Relaxed point defects in Ca5Mg4N6 (P21/c)

Each is one defect in a periodic cell, named by the atoms that it adds and removes. Nearby atoms may have rearranged, and its site needn't be the most stable one. Unless it was free, the lattice is the bulk crystal's, which may come from another functional.

La in place of one Ca atom (Ca39LaMg32N48, charge +1), relaxed in r2SCAN:
120
Lattice="0.3129 0 -12.4608 0.1564 -11.3841 -6.2304 -12.1445 0 -6.0365" pbc="T T T"
N -7.307 -11.178 -20.656
Ca -9.676 -7.571 -20.5
N -4.039 -9.666 -19.751
N -10.2 -9.684 -19.668
Mg -7.836 -5.69 -19.561
N -10.132 -5.491 -19.554
Mg -7.918 -9.53 -19.549
Ca -11.624 -3.855 -18.656
Ca -5.697 -11.382 -18.601
Ca -5.913 -7.589 -18.433
N -1.138 -9.489 -17.58
N -7.308 -9.467 -17.468
Ca -3.605 -9.505 -17.497
N -7.394 -5.925 -17.524
Mg -9.664 -5.716 -17.516
Mg -9.57 -1.906 -17.517
Ca -9.753 -9.497 -17.418
N -4.122 -7.407 -16.638
Ca -7.8 -3.837 -16.588
N -4.132 -3.773 -16.626
Mg -7.907 -11.381 -16.476
Mg -1.856 -7.53 -16.513
N -10.295 -7.422 -16.514
N -10.268 -3.781 -16.514
N -10.226 -0.213 -16.461
Mg -7.895 -0.01 -16.46
Mg -8.003 -7.569 -16.412
Ca -5.534 -1.896 -15.639
Ca -5.774 -5.727 -15.476
Ca -11.683 -1.941 -15.485
Ca 0.151 -9.498 -15.392
Ca -11.908 -5.692 -15.385
Ca -5.977 -9.512 -15.323
Mg -3.551 -3.882 -14.563
Mg -9.709 -11.352 -14.457
N -1.318 -11.194 -14.497
N -7.469 -11.183 -14.428
Ca -3.696 -7.598 -14.378
N -1.249 -7.632 -14.439
N -1.254 -4.013 -14.439
Mg -9.653 -3.87 -14.441
Mg -9.742 -0.005 -14.416
Ca -9.834 -7.588 -14.261
N -7.392 -7.632 -14.338
N -7.397 -4.009 -14.333
Ca -1.821 -1.934 -13.63
N -4.211 -9.69 -13.495
Ca -7.898 -1.896 -13.495
N -4.224 -1.931 -13.513
N -10.35 -9.699 -13.379
Mg -1.937 -9.543 -13.389
Mg -1.863 -5.706 -13.442
N -4.155 -5.51 -13.436
N -10.348 -1.936 -13.416
Mg -8.047 -9.536 -13.288
Mg -7.995 -5.707 -13.33
N -10.291 -5.505 -13.322
Ca -5.634 -3.818 -12.53
Ca -11.757 -3.813 -12.423
Ca 0.079 -7.572 -12.305
Ca -11.985 -0.004 -12.273
Ca -6.041 -7.566 -12.207
N -1.387 -5.883 -11.408
Mg -3.685 -5.679 -11.404
Mg -3.624 -1.853 -11.441
N -1.33 -1.685 -11.356
N -1.328 -9.452 -11.32
N -7.521 -5.879 -11.299
Mg -9.812 -5.683 -11.289
Mg -9.738 -1.846 -11.346
N -7.453 -9.451 -11.217
Ca -3.778 -9.49 -11.237
N -7.464 -1.701 -11.236
Ca -9.856 -9.454 -11.105
Ca -1.84 -3.798 -10.469
N -4.281 -7.377 -10.4
Ca -7.982 -3.794 -10.354
N -4.283 -3.756 -10.396
Mg -1.933 -11.381 -10.319
Mg -2.025 -7.518 -10.29
N -10.424 -7.375 -10.292
N -10.425 -3.755 -10.293
N -4.207 -0.204 -10.308
Mg -1.969 -0.033 -10.276
Mg -8.127 -7.503 -10.167
N -10.354 -0.194 -10.237
Ca -5.698 -1.875 -9.413
Ca 0.004 -9.445 -9.251
Ca -5.904 -5.658 -9.256
Ca -11.825 -1.89 -9.344
Ca -12.063 -5.693 -9.156
Ca -6.141 -9.49 -9.091
Mg -3.774 -11.374 -8.277
N -1.453 -11.173 -8.271
Mg -3.675 -3.816 -8.321
Mg -3.767 -0.005 -8.261
N -1.404 -7.605 -8.218
N -1.381 -3.963 -8.216
Mg -9.821 -3.859 -8.217
N -7.538 -7.613 -8.107
Ca -3.874 -7.551 -8.144
N -7.555 -3.977 -8.093
N -4.37 -1.916 -7.264
Ca -1.924 -1.888 -7.312
Mg -2.109 -9.478 -7.219
Mg -2.01 -5.669 -7.216
N -4.281 -5.46 -7.21
N -10.54 -1.9 -7.157
Ca -8.073 -1.878 -7.234
Ca -5.764 -3.798 -6.299
Ca -0.054 -7.536 -6.073
Ca -5.971 -0.01 -6.135
La -12.139 -0.001 -6.04
N -1.545 -5.899 -5.178
Mg -3.842 -5.696 -5.174
Mg -3.757 -1.862 -5.182
N -1.475 -1.703 -5.064
N -7.636 -1.722 -4.981
Ca -1.993 -3.817 -4.233
N -4.367 -0.209 -4.08

La in place of one Ca atom (Ca39LaMg32N48, charge -1), loosely relaxed in r2SCAN:
120
Lattice="0.3129 0 -12.4608 0.1564 -11.3841 -6.2304 -12.1445 0 -6.0365" pbc="T T T"
N -7.275 -11.221 -20.652
Mg -9.638 -11.37 -20.604
Ca -9.657 -7.611 -20.45
N -3.99 -9.677 -19.793
N -10.208 -9.679 -19.571
Mg -7.877 -5.643 -19.585
Mg -7.848 -9.589 -19.485
N -10.139 -5.506 -19.525
Ca -11.659 -3.869 -18.586
Ca -5.896 -7.527 -18.464
N -1.167 -9.434 -17.556
Mg -9.604 -1.883 -17.569
Ca -3.636 -9.474 -17.504
N -7.181 -9.44 -17.466
N -7.375 -5.83 -17.542
Mg -9.643 -5.688 -17.497
Ca -9.648 -9.644 -17.297
Mg -1.749 -11.353 -16.561
N -4.146 -7.386 -16.606
N -4.169 -3.784 -16.604
Mg -1.884 -7.542 -16.491
N -10.2 -7.444 -16.542
N -10.272 -3.767 -16.491
Ca -7.839 -3.776 -16.51
N -11.024 -11.379 -16.384
Mg -7.962 -7.525 -16.441
N -10.185 -0.217 -16.439
Mg -7.935 -0.032 -16.447
Ca 0.368 -5.713 -15.56
Ca -5.573 -1.844 -15.599
Ca -5.73 -5.635 -15.47
Ca -11.682 -1.866 -15.546
Ca 0.17 -9.451 -15.439
Ca -5.976 -9.464 -15.338
Ca -11.894 -5.723 -15.334
Mg -3.487 -3.806 -14.55
Mg -3.532 -11.295 -14.503
N -7.391 -11.22 -14.507
N -1.337 -11.093 -14.502
N -1.263 -7.59 -14.438
Ca -3.744 -7.526 -14.358
N -1.242 -3.969 -14.431
Mg -9.697 -3.794 -14.394
Ca -9.809 -7.61 -14.27
N -7.373 -7.59 -14.347
N -7.445 -3.897 -14.231
N -10.289 -9.747 -13.457
N -4.222 -9.631 -13.506
N -4.11 -1.904 -13.536
Ca -1.748 -1.884 -13.498
Mg -1.978 -9.403 -13.432
Mg -1.847 -5.687 -13.432
N -4.105 -5.443 -13.429
N -10.463 -1.918 -13.385
Mg -8.094 -9.647 -13.336
Mg -8.022 -5.664 -13.325
N -10.287 -5.498 -13.32
Ca -7.989 -1.795 -13.271
Ca 0.085 -11.147 -12.475
Ca -5.544 -3.669 -12.52
Ca -5.581 -0.078 -12.471
Ca -11.776 -3.786 -12.391
Ca 0.163 -7.575 -12.281
Ca -6.115 -7.606 -12.202
N -1.396 -9.392 -11.364
N -1.318 -5.877 -11.401
Mg -3.684 -5.665 -11.391
Mg -3.556 -1.868 -11.379
N -7.635 -5.892 -11.264
Mg -9.907 -5.793 -11.283
N -6.668 -1.844 -11.326
N -1.284 -1.724 -11.261
Mg -10.173 -1.423 -11.279
Ca -9.914 -9.524 -11.186
N -7.486 -9.475 -11.235
Ca -3.782 -9.489 -11.25
La -8.118 -3.577 -10.509
N -4.315 -7.372 -10.419
Ca -1.802 -3.829 -10.389
Mg -7.692 -0.224 -10.381
Mg -1.85 -11.375 -10.332
N -10.476 -7.473 -10.253
Mg -1.983 -7.536 -10.314
N -4.174 -3.81 -10.331
N -4.074 -0.173 -10.298
Mg -8.175 -7.576 -10.153
N -10.649 -3.88 -10.22
Ca -5.922 -5.676 -9.267
Ca -5.469 -1.899 -9.347
Ca 0.034 -9.567 -9.229
Ca -6.118 -9.534 -9.107
Mg -9.983 -0.052 -8.401
N -1.497 -11.21 -8.263
Ca -3.842 -7.571 -8.173
N -1.404 -7.594 -8.213
N -7.63 -3.953 -8.221
Mg -3.637 -3.894 -8.247
Mg -9.967 -3.819 -8.18
N -7.546 -7.611 -8.107
N -1.407 -4.014 -8.137
Ca -8.113 -1.854 -7.281
Ca -1.895 -1.869 -7.345
Mg -2.083 -9.54 -7.179
Mg -1.988 -5.727 -7.183
N -4.365 -5.512 -7.178
N -10.57 -1.936 -7.173
N -4.334 -1.936 -7.225
Ca -5.795 -3.778 -6.247
Ca -5.948 -0.042 -6.157
Ca -0.118 -7.615 -6.06
Ca -12.076 -0.039 -6.105
N -1.588 -5.939 -5.166
Mg -3.859 -5.712 -5.165
Mg -3.748 -1.846 -5.161
N -1.603 -1.75 -5.086
N -7.638 -1.727 -5.023
Ca -2.008 -3.855 -4.247
N -4.429 -0.19 -4.092
Ca 0.046 -1.937 -3.195
Mg -3.828 0.001 -2.109

La in place of one Ca atom (Ca39LaMg32N48, atomic moments summing to 0.4 μB), relaxed in r2SCAN:
120
Lattice="0.3129 0 -12.4608 0.1564 -11.3841 -6.2304 -12.1445 0 -6.0365" pbc="T T T"
N -7.283 -11.211 -20.651
Mg -9.637 -11.373 -20.614
Ca -9.669 -7.593 -20.46
N -3.991 -9.693 -19.78
N -10.201 -9.676 -19.599
Mg -7.872 -5.651 -19.586
Mg -7.866 -9.568 -19.516
N -10.145 -5.488 -19.54
Ca -11.656 -3.844 -18.593
Ca -5.9 -7.538 -18.452
N -1.155 -9.445 -17.56
Mg -9.597 -1.875 -17.559
N -7.24 -9.477 -17.469
Ca -3.613 -9.481 -17.498
N -7.38 -5.845 -17.542
Mg -9.655 -5.68 -17.509
Ca -9.676 -9.582 -17.333
N -4.143 -7.388 -16.617
N -4.154 -3.776 -16.61
Mg -1.744 -11.356 -16.545
Mg -1.869 -7.54 -16.502
N -10.228 -7.422 -16.546
N -10.275 -3.766 -16.491
Ca -7.836 -3.785 -16.518
Mg -7.985 -7.514 -16.425
N -10.192 -0.219 -16.435
Mg -7.935 -0.024 -16.445
Ca 0.365 -5.706 -15.56
Ca -5.56 -1.849 -15.61
Ca -5.729 -5.642 -15.471
Ca -11.683 -1.877 -15.538
Ca 0.172 -9.459 -15.427
Ca -11.896 -5.723 -15.359
Ca -5.983 -9.462 -15.327
Mg -3.49 -3.806 -14.554
Mg -3.542 -11.308 -14.496
N -7.468 -11.204 -14.504
N -1.327 -11.106 -14.492
N -1.254 -7.585 -14.438
Ca -3.724 -7.53 -14.365
N -1.239 -3.965 -14.434
Mg -9.693 -3.815 -14.397
Ca -9.838 -7.605 -14.277
N -7.389 -7.602 -14.343
N -7.429 -3.917 -14.245
N -4.231 -9.633 -13.513
N -4.125 -1.905 -13.523
Ca -1.752 -1.888 -13.5
N -10.32 -9.722 -13.431
Mg -1.962 -9.426 -13.424
Mg -1.853 -5.674 -13.428
N -4.113 -5.442 -13.43
N -10.439 -1.93 -13.372
Mg -8.099 -9.601 -13.32
Mg -8.007 -5.683 -13.342
N -10.29 -5.505 -13.322
Ca -7.979 -1.818 -13.326
Ca 0.134 -11.195 -12.457
Ca -5.54 -3.675 -12.522
Ca -5.63 -0.052 -12.454
Ca -11.813 -3.851 -12.415
Ca 0.132 -7.568 -12.289
Ca -6.098 -7.592 -12.205
N -1.382 -9.416 -11.351
N -1.346 -5.884 -11.396
Mg -3.68 -5.673 -11.391
Mg -3.545 -1.851 -11.384
Ca -3.793 -9.473 -11.261
N -7.619 -5.91 -11.28
Mg -9.888 -5.794 -11.301
N -6.825 -1.766 -11.305
N -1.292 -1.721 -11.262
Mg -10.212 -1.643 -11.267
Ca -9.917 -9.518 -11.166
N -7.477 -9.47 -11.232
La -8.057 -3.647 -10.48
N -4.312 -7.372 -10.405
Ca -1.813 -3.827 -10.4
Mg -7.756 -0.148 -10.353
Mg -1.942 -11.369 -10.347
N -10.468 -7.451 -10.257
Mg -1.988 -7.545 -10.298
N -10.587 -3.778 -10.26
N -4.207 -3.79 -10.347
N -4.09 -0.176 -10.294
Mg -8.164 -7.574 -10.154
N -10.934 -0.051 -10.165
Ca -5.488 -1.888 -9.364
Ca -5.899 -5.694 -9.253
Ca 0.038 -9.588 -9.24
Ca -6.116 -9.53 -9.104
N -1.476 -11.225 -8.294
Mg -3.646 -3.878 -8.255
Mg -9.931 -0.022 -8.325
Ca -3.839 -7.59 -8.157
N -1.398 -7.618 -8.214
N -7.613 -3.956 -8.19
Mg -9.96 -3.797 -8.178
N -7.544 -7.614 -8.103
N -1.413 -4.012 -8.149
Ca -8.094 -1.86 -7.259
Ca -1.894 -1.867 -7.348
Mg -2.07 -9.557 -7.188
Mg -1.998 -5.733 -7.199
N -4.346 -5.513 -7.187
N -10.553 -1.931 -7.16
N -4.344 -1.929 -7.237
Ca -5.793 -3.793 -6.257
Ca -0.105 -7.622 -6.072
Ca -12.084 -0.026 -6.067
Ca -5.961 -0.026 -6.136
N -1.569 -5.923 -5.173
Mg -3.848 -5.704 -5.167
Mg -3.751 -1.857 -5.179
N -1.57 -1.718 -5.087
N -7.626 -1.722 -5.006
Ca -1.993 -3.832 -4.248
N -4.402 -0.188 -4.098
Ca 0.051 -1.866 -3.156
Mg -3.846 -0.01 -2.092

La in place of one Ca atom (Ca39LaMg32N48, charge +2, atomic moments summing to 0.7 μB), loosely relaxed in r2SCAN:
120
Lattice="0.3129 0 -12.4608 0.1564 -11.3841 -6.2304 -12.1445 0 -6.0365" pbc="T T T"
Mg -9.61 -11.373 -20.643
N -7.307 -11.159 -20.646
Ca -9.702 -7.573 -20.49
N -4.044 -9.713 -19.735
N -10.205 -9.676 -19.644
Mg -7.864 -5.692 -19.561
N -10.14 -5.483 -19.553
Mg -7.929 -9.52 -19.533
Ca -5.671 -11.345 -18.616
Ca -11.635 -3.819 -18.631
Ca -11.819 -0.035 -18.497
Ca -5.904 -7.57 -18.425
Mg -9.59 -1.875 -17.553
Ca -3.611 -9.497 -17.476
N -1.17 -9.466 -17.548
N -7.324 -9.45 -17.451
N -7.38 -5.883 -17.531
Mg -9.67 -5.674 -17.516
Ca -9.786 -9.48 -17.391
N -4.13 -7.391 -16.628
Ca -7.819 -3.808 -16.552
N -4.119 -3.768 -16.641
Mg -1.76 -11.381 -16.547
Mg -1.856 -7.546 -16.519
N -10.273 -7.379 -16.533
N -10.267 -3.768 -16.511
Mg -7.923 -0.006 -16.453
Mg -7.936 -11.329 -16.433
Mg -8.008 -7.534 -16.417
N -10.2 -0.224 -16.449
Ca -5.512 -1.884 -15.666
Ca -5.739 -5.7 -15.499
Ca 0.326 -5.737 -15.539
Ca -11.679 -1.898 -15.55
Ca 0.166 -9.485 -15.423
Ca -11.902 -5.678 -15.39
Ca -5.977 -9.482 -15.307
Mg -3.483 -3.852 -14.591
Mg -3.57 -11.337 -14.489
N -1.329 -11.148 -14.503
N -1.231 -3.997 -14.453
N -7.456 -11.188 -14.411
Ca -3.685 -7.563 -14.374
N -1.232 -7.598 -14.441
Mg -9.672 -3.837 -14.433
Ca -9.872 -7.595 -14.277
N -7.403 -7.62 -14.332
N -7.386 -3.989 -14.285
Ca -1.751 -1.904 -13.566
N -4.22 -9.649 -13.494
Ca -7.901 -1.864 -13.522
N -4.195 -1.929 -13.517
N -10.358 -9.696 -13.415
Mg -1.92 -9.486 -13.396
Mg -8.012 -5.722 -13.38
Mg -1.858 -5.682 -13.425
N -4.107 -5.476 -13.437
N -10.343 -1.929 -13.423
Mg -8.092 -9.544 -13.299
N -10.287 -5.492 -13.338
Ca -5.514 -3.778 -12.61
Ca 0.25 -11.325 -12.475
Ca -5.826 -11.373 -12.357
Ca -11.765 -3.8 -12.442
Ca 0.096 -7.551 -12.289
Ca -6.05 -7.634 -12.207
N -1.396 -5.884 -11.393
Mg -3.688 -5.704 -11.386
Mg -9.806 -1.764 -11.384
Mg -3.593 -1.828 -11.432
N -1.307 -9.453 -11.324
N -7.612 -5.982 -11.316
Mg -9.898 -5.778 -11.324
N -1.325 -1.713 -11.306
Ca -9.941 -9.523 -11.162
N -7.474 -9.469 -11.224
Ca -3.749 -9.495 -11.242
N -7.499 -1.637 -11.235
N -4.296 -7.398 -10.366
La -7.901 -3.816 -10.446
N -4.339 -3.763 -10.387
Ca -1.87 -3.806 -10.446
Mg -1.99 -7.535 -10.275
N -10.463 -7.435 -10.284
N -10.351 -3.754 -10.311
N -4.203 -0.193 -10.3
Mg -8.176 -7.614 -10.164
N -10.374 -0.185 -10.207
Ca -5.629 -1.807 -9.365
Ca -11.871 -1.855 -9.309
Ca 0.008 -9.51 -9.185
Ca -5.837 -5.795 -9.18
Ca -6.122 -9.518 -9.089
N -1.454 -11.208 -8.291
Mg -3.693 -3.842 -8.301
N -1.39 -7.636 -8.206
N -1.402 -3.989 -8.198
Mg -9.887 -3.821 -8.184
Mg -9.91 -0.008 -8.173
N -7.545 -7.598 -8.109
Ca -3.801 -7.617 -8.105
N -7.583 -3.991 -8.144
Ca -1.91 -1.88 -7.365
N -4.363 -1.921 -7.276
Mg -2.07 -9.583 -7.156
Mg -1.991 -5.695 -7.214
N -4.313 -5.505 -7.206
N -10.514 -1.933 -7.176
Ca -8.06 -1.881 -7.225
Ca -5.771 -3.807 -6.269
Ca -0.103 -7.619 -6.079
N -1.548 -5.907 -5.178
Mg -3.824 -5.697 -5.17
Mg -3.742 -1.849 -5.214
N -1.459 -1.701 -5.104
N -7.622 -1.72 -4.977
Ca -1.978 -3.807 -4.259
N -4.356 -0.207 -4.09
Mg -2.084 -0.012 -4.094
Mg -3.9 -0.022 -2.052

La in place of one Ca atom (Ca39LaMg32N48, charge +1), relaxed in HSE06:
120
Lattice="0.3129 0 -12.4608 0.1564 -11.3841 -6.2304 -12.1445 0 -6.0365" pbc="T T T"
Ca -11.742 -5.636 -21.528
N -7.3 -11.192 -20.639
Ca -9.677 -7.58 -20.503
N -10.204 -9.676 -19.659
N -4.034 -9.695 -19.744
Mg -7.837 -5.68 -19.579
N -10.136 -5.486 -19.58
Mg -7.917 -9.541 -19.54
Ca -5.694 -11.379 -18.595
Ca -11.6 -3.804 -18.643
Ca -11.801 -0.053 -18.504
Ca -5.927 -7.577 -18.44
N -1.153 -9.421 -17.568
Mg -9.578 -1.866 -17.555
Ca -3.61 -9.487 -17.485
N -7.31 -9.449 -17.462
N -7.379 -5.893 -17.541
Mg -9.666 -5.709 -17.543
Ca -9.754 -9.491 -17.41
N -4.128 -7.396 -16.605
Ca -7.838 -3.823 -16.584
N -4.119 -3.773 -16.63
Mg -7.923 -11.372 -16.45
N -10.275 -7.405 -16.545
N -10.281 -3.788 -16.517
Mg -7.983 -7.545 -16.435
Mg -1.906 -7.502 -16.438
N -10.194 -0.226 -16.446
Mg -7.892 -0.044 -16.439
Ca -5.525 -1.911 -15.651
Ca -5.771 -5.704 -15.469
Ca -11.67 -1.899 -15.539
Ca 0.148 -9.513 -15.379
Ca -11.9 -5.666 -15.42
Ca -5.991 -9.499 -15.317
Mg -3.524 -3.861 -14.555
Mg -3.604 -11.366 -14.511
N -1.323 -11.172 -14.516
Mg -9.74 -11.352 -14.402
N -7.468 -11.168 -14.413
N -1.261 -7.617 -14.414
N -1.234 -4.004 -14.45
Mg -9.666 -3.869 -14.435
Mg -9.746 -0.005 -14.41
Ca -9.801 -7.586 -14.313
N -7.379 -7.617 -14.342
Ca -3.717 -7.583 -14.333
N -7.4 -3.999 -14.33
Ca -1.765 -1.908 -13.582
N -4.217 -9.679 -13.488
Ca -7.91 -1.896 -13.474
N -4.203 -1.946 -13.517
N -10.372 -9.65 -13.38
Mg -1.943 -9.54 -13.379
Mg -1.861 -5.687 -13.419
N -4.139 -5.494 -13.419
N -10.352 -1.936 -13.4
Mg -8.053 -9.524 -13.285
Mg -7.984 -5.7 -13.323
N -10.321 -5.527 -13.312
Ca -5.602 -3.809 -12.529
Ca -11.748 -3.761 -12.43
Ca 0.072 -7.577 -12.295
Ca -6.058 -7.572 -12.186
N -1.387 -5.882 -11.384
Mg -3.684 -5.691 -11.379
Mg -3.61 -1.838 -11.445
N -1.329 -9.46 -11.314
N -7.54 -5.882 -11.287
Mg -9.797 -5.658 -11.268
Mg -9.743 -1.829 -11.32
N -1.311 -1.706 -11.332
N -7.454 -9.461 -11.213
Ca -3.771 -9.504 -11.232
N -7.472 -1.687 -11.219
Ca -9.861 -9.54 -11.12
Ca -1.856 -3.791 -10.46
N -4.285 -7.398 -10.383
Ca -7.966 -3.782 -10.354
N -4.297 -3.75 -10.396
Mg -2.011 -7.537 -10.285
N -10.426 -7.404 -10.314
N -10.422 -3.752 -10.286
N -4.209 -0.187 -10.322
Mg -1.929 -0.018 -10.32
Mg -8.137 -7.534 -10.18
N -10.379 -0.173 -10.21
Ca -5.692 -1.854 -9.419
Ca -11.835 -1.867 -9.305
Ca 0.008 -9.545 -9.223
Ca -5.91 -5.683 -9.249
Ca -6.147 -9.511 -9.088
N -1.456 -11.221 -8.299
Mg -3.716 -3.802 -8.328
N -1.406 -7.625 -8.203
N -1.394 -3.954 -8.214
Mg -9.814 -3.822 -8.211
N -7.55 -7.623 -8.108
Ca -3.85 -7.585 -8.129
N -7.546 -3.97 -8.103
Ca -1.928 -1.873 -7.353
N -4.372 -1.919 -7.285
Mg -2.121 -9.613 -7.197
Mg -2.066 -5.617 -7.24
N -4.287 -5.477 -7.211
N -10.512 -1.916 -7.165
Ca -8.064 -1.871 -7.244
Ca -5.786 -3.798 -6.298
Ca 0.151 -0.005 -6.228
La -0.063 -7.578 -6.082
Ca -5.979 -0.002 -6.135
N -1.56 -5.923 -5.193
Mg -3.875 -5.691 -5.165
Mg -3.764 -1.861 -5.213
N -1.467 -1.726 -5.102
N -7.613 -1.736 -4.991
Ca -1.995 -3.812 -4.242
N -4.373 -0.219 -4.094
Mg -2.096 -0.032 -4.099
Mg -3.939 -0.034 -2.058

La in place of one Ca atom (Ca39LaMg32N48, atomic moments summing to 0.4 μB), relaxed in HSE06:
120
Lattice="0.3129 0 -12.4608 0.1564 -11.3841 -6.2304 -12.1445 0 -6.0365" pbc="T T T"
Mg -9.594 -11.383 -20.641
N -7.302 -11.189 -20.643
Ca -9.679 -7.58 -20.508
N -4.06 -9.693 -19.751
N -10.203 -9.673 -19.658
Mg -7.843 -5.681 -19.58
N -10.141 -5.494 -19.578
Mg -7.913 -9.537 -19.539
Ca -11.598 -3.798 -18.654
Ca -5.916 -7.561 -18.448
Mg -9.594 -1.853 -17.572
N -7.314 -9.45 -17.466
Ca -3.651 -9.492 -17.48
N -1.262 -9.453 -17.539
N -7.385 -5.889 -17.545
Mg -9.677 -5.704 -17.538
Ca -9.76 -9.5 -17.402
N -4.158 -7.395 -16.608
Ca -7.843 -3.816 -16.592
N -4.128 -3.76 -16.615
Mg -1.886 -7.536 -16.487
N -10.275 -7.408 -16.546
N -10.277 -3.773 -16.527
Mg -7.979 -7.547 -16.445
N -10.19 -0.216 -16.447
Mg -7.894 -0.048 -16.439
Ca -11.68 -1.886 -15.551
Ca -5.523 -1.915 -15.648
Ca -5.77 -5.703 -15.475
Ca 0.366 -5.675 -15.524
Ca 0.148 -9.511 -15.422
Ca -11.908 -5.7 -15.379
Ca -5.978 -9.5 -15.329
Mg -3.598 -11.374 -14.499
N -1.315 -11.182 -14.512
Mg -3.525 -3.847 -14.536
Mg -9.741 -11.377 -14.413
N -7.438 -11.195 -14.427
N -7.357 -7.615 -14.355
Ca -3.7 -7.576 -14.352
N -1.254 -7.613 -14.423
N -1.236 -3.984 -14.424
Mg -9.679 -3.85 -14.444
Ca -9.773 -7.583 -14.311
N -7.388 -3.982 -14.342
Ca -1.754 -1.885 -13.558
N -4.206 -9.675 -13.499
Ca -7.915 -1.892 -13.482
N -4.203 -1.937 -13.505
N -10.319 -9.672 -13.415
Mg -1.927 -9.532 -13.394
Mg -1.859 -5.684 -13.418
N -4.137 -5.491 -13.418
N -10.356 -1.932 -13.413
Mg -8.052 -9.545 -13.317
Mg -7.987 -5.679 -13.337
N -10.277 -5.507 -13.326
Ca -5.61 -3.814 -12.521
Ca -5.834 -11.379 -12.361
Ca -11.766 -3.813 -12.425
Ca -5.845 -0.009 -12.374
Ca -11.981 -11.346 -12.252
Ca 0.072 -7.578 -12.296
Ca -6.057 -7.576 -12.204
N -1.395 -5.895 -11.382
Mg -3.684 -5.698 -11.381
Mg -3.614 -1.853 -11.423
N -1.326 -9.456 -11.316
N -7.521 -5.868 -11.3
Mg -9.785 -5.645 -11.278
Mg -9.755 -1.846 -11.337
N -1.324 -1.711 -11.306
N -7.427 -9.47 -11.236
Ca -3.771 -9.502 -11.245
N -7.465 -1.697 -11.233
Ca -9.832 -9.538 -11.144
Ca -1.845 -3.806 -10.453
N -4.292 -7.402 -10.387
Ca -7.963 -3.778 -10.354
N -4.294 -3.762 -10.385
Mg -2.019 -7.545 -10.28
N -10.379 -7.393 -10.319
N -10.413 -3.749 -10.298
N -4.224 -0.199 -10.309
Mg -1.955 -0.005 -10.321
Mg -8.131 -7.517 -10.184
N -10.364 -0.194 -10.221
Mg -8.075 0.001 -10.231
Ca -5.693 -1.852 -9.4
Ca -5.907 -5.675 -9.251
Ca -11.834 -1.874 -9.307
Ca 0.012 -9.503 -9.193
Ca -6.144 -9.508 -9.097
N -1.459 -11.196 -8.282
Mg -3.7 -3.822 -8.313
N -1.446 -7.634 -8.199
N -1.397 -3.979 -8.206
Mg -9.828 -3.838 -8.223
N -7.551 -7.621 -8.113
Ca -3.859 -7.58 -8.131
N -7.544 -3.978 -8.106
N -4.358 -1.927 -7.276
Ca -1.914 -1.888 -7.348
Mg -2.148 -9.587 -7.177
Mg -2.043 -5.652 -7.202
N -4.302 -5.485 -7.198
N -10.494 -1.938 -7.186
Ca -8.061 -1.887 -7.246
Ca -5.774 -3.805 -6.287
Ca 0.15 -0.003 -6.231
La 0.006 -7.605 -6.071
N -1.6 -5.878 -5.154
Mg -3.757 -1.846 -5.208
Mg -3.853 -5.689 -5.146
N -1.47 -1.708 -5.093
N -7.612 -1.732 -4.995
Ca -2.007 -3.794 -4.217
N -4.374 -0.209 -4.089
Mg -2.081 -0.01 -4.086
Mg -3.936 -0.025 -2.056
